Relaxed structures: Si0.3125Ge0.6875/Ge on Si0.3125Ge0.6875(001)

Each layer is strained to the substrate's lattice, and an alloy is one quasirandom cell.

A superlattice of the two layers (Ge82Si14), relaxed in r2SCAN:
96
Lattice="7.8941 0 0 0 7.8941 0 0 0 33.8157" pbc="T T T"
Si 0.025 0.01 0.693
Ge 3.92 0 0.689
Si 0 3.937 0.672
Ge 3.947 3.947 0.676
Si 1.948 0.009 2.057
Ge 5.946 0.007 2.061
Ge 1.941 3.939 2.066
Ge 5.953 3.94 2.07
Ge 1.958 5.953 3.442
Ge 1.988 1.941 3.479
Ge 5.903 1.968 3.505
Ge 5.935 5.926 3.477
Ge 0.003 1.943 4.913
Si 3.941 1.968 4.872
Ge 3.935 5.926 4.864
Ge 0.011 5.953 4.899
Ge 3.94 0.027 6.271
Ge 3.935 3.92 6.264
Ge 0.009 3.957 6.29
Si 0.005 7.886 6.296
Ge 1.946 0.003 7.696
Ge 1.974 3.944 7.719
Ge 5.918 3.971 7.693
Ge 5.946 7.869 7.67
Si 1.937 1.969 9.078
Ge 5.959 1.964 9.084
Si 1.991 5.925 9.072
Si 5.904 5.929 9.077
Ge 3.916 1.963 10.418
Ge 0.006 5.924 10.447
Si 3.943 5.931 10.395
Si 0.032 1.969 10.47
Si 0.031 0.024 11.822
Si 0.006 3.922 11.798
Ge 3.943 3.978 11.785
Ge 3.916 7.862 11.815
Si 1.952 0 13.192
Ge 5.945 0.006 13.183
Ge 1.95 3.947 13.19
Ge 5.946 3.941 13.181
Ge 2.001 1.946 14.598
Ge 5.893 1.973 14.621
Ge 1.959 5.947 14.582
Ge 5.936 5.921 14.596
Ge 0.005 1.969 16.013
Si 3.942 1.969 16.005
Ge 0.004 5.926 16.027
Ge 3.943 5.925 15.995
Ge 0 0.004 17.447
Ge 3.947 0.024 17.406
Ge 0.006 3.943 17.434
Ge 3.942 3.923 17.398
Ge 1.982 3.942 18.849
Ge 5.913 3.943 18.839
Ge 1.984 0.005 18.853
Ge 5.91 0.005 18.852
Ge 1.977 1.975 20.278
Ge 5.917 1.976 20.275
Ge 1.979 5.919 20.27
Ge 5.915 5.918 20.267
Ge 0 1.974 21.697
Ge 3.947 1.974 21.703
Ge 0 5.92 21.691
Ge 3.947 5.92 21.699
Ge 3.948 -0.001 23.124
Ge 0 3.949 23.121
Ge 3.947 3.948 23.125
Ge 0 7.893 23.12
Ge 1.973 0 24.548
Ge 5.921 0 24.548
Ge 1.973 3.947 24.548
Ge 5.921 3.948 24.548
Ge 1.974 1.974 25.973
Ge 5.92 1.974 25.972
Ge 1.975 5.92 25.974
Ge 5.92 5.921 25.972
Ge -0.001 1.974 27.396
Ge 3.948 1.974 27.401
Ge -0.001 5.92 27.395
Ge 3.948 5.92 27.401
Ge 3.947 0 28.827
Ge 3.949 3.947 28.829
Ge 7.893 3.948 28.82
Ge 0 7.893 28.818
Ge 1.968 0 30.245
Ge 5.927 0 30.246
Ge 1.968 3.948 30.245
Ge 5.927 3.948 30.254
Ge 1.966 1.974 31.666
Ge 5.929 1.968 31.675
Ge 1.96 5.92 31.669
Ge 5.935 5.926 31.678
Ge 0.005 1.97 33.117
Ge 3.943 1.971 33.077
Ge 0.005 5.924 33.132
Ge 3.943 5.924 33.075
